Relaxed crystal structures

La3NS3 (Pnma), relaxed in HSE06:
{"group": "Pnma", "cell": {"a": 12.36, "b": 4.137, "c": 13.265}, "sites": [["La", "4c", 0.0384, 0.25, 0.1515], ["La", "4c", 0.087, 0.25, 0.6273], ["La", "4c", 0.2231, 0.25, 0.8681], ["N", "4c", 0.0503, 0.25, 0.7975], ["S", "4c", 0.0783, 0.25, 0.3921], ["S", "4c", 0.2696, 0.25, 0.2009], ["S", "4c", 0.3603, 0.25, 0.4982]]}

La3NTe3 (Pnma), relaxed in HSE06:
{"group": "Pnma", "cell": {"a": 13.987, "b": 4.398, "c": 14.372}, "sites": [["La", "4c", 0.0338, 0.25, 0.1588], ["La", "4c", 0.0641, 0.25, 0.6367], ["La", "4c", 0.1997, 0.25, 0.8588], ["N", "4c", 0.0453, 0.25, 0.7935], ["Te", "4c", 0.1004, 0.25, 0.3919], ["Te", "4c", 0.2753, 0.25, 0.1866], ["Te", "4c", 0.3736, 0.25, 0.5026]]}

Sc3NS3 (Pnma), relaxed in HSE06:
{"group": "Pnma", "cell": {"a": 11.367, "b": 3.55, "c": 12.247}, "sites": [["Sc", "4c", 0.0518, 0.25, 0.1393], ["Sc", "4c", 0.0512, 0.25, 0.6336], ["Sc", "4c", 0.1966, 0.25, 0.8508], ["N", "4c", 0.0226, 0.25, 0.7968], ["S", "4c", 0.0998, 0.25, 0.4117], ["S", "4c", 0.2804, 0.25, 0.1887], ["S", "4c", 0.3712, 0.25, 0.4858]]}

Nd3NSe3 (Pnma), relaxed in HSE06:
{"group": "Pnma", "cell": {"a": 12.856, "b": 4.113, "c": 13.526}, "sites": [["Nd", "4c", 0.0409, 0.25, 0.1517], ["Nd", "4c", 0.0695, 0.25, 0.6322], ["Nd", "4c", 0.2089, 0.25, 0.8619], ["N", "4c", 0.0414, 0.25, 0.797], ["Se", "4c", 0.0926, 0.25, 0.3929], ["Se", "4c", 0.2742, 0.25, 0.1908], ["Se", "4c", 0.3684, 0.25, 0.496]]}

Sc3NSe3 (Pnma), relaxed in HSE06:
{"group": "Pnma", "cell": {"a": 12.081, "b": 3.688, "c": 12.472}, "sites": [["Sc", "4c", 0.0475, 0.25, 0.1507], ["Sc", "4c", 0.0488, 0.25, 0.6326], ["Sc", "4c", 0.1835, 0.25, 0.8475], ["N", "4c", 0.0232, 0.25, 0.7941], ["Se", "4c", 0.1014, 0.25, 0.4071], ["Se", "4c", 0.2819, 0.25, 0.1837], ["Se", "4c", 0.3746, 0.25, 0.4886]]}

Nd3NTe3 (Pnma), relaxed in HSE06:
{"group": "Pnma", "cell": {"a": 13.856, "b": 4.284, "c": 14.207}, "sites": [["Nd", "4c", 0.0374, 0.25, 0.1585], ["Nd", "4c", 0.0579, 0.25, 0.6362], ["Nd", "4c", 0.1937, 0.25, 0.8546], ["N", "4c", 0.0381, 0.25, 0.7942], ["Te", "4c", 0.1035, 0.25, 0.3939], ["Te", "4c", 0.2776, 0.25, 0.1823], ["Te", "4c", 0.3743, 0.25, 0.4989]]}
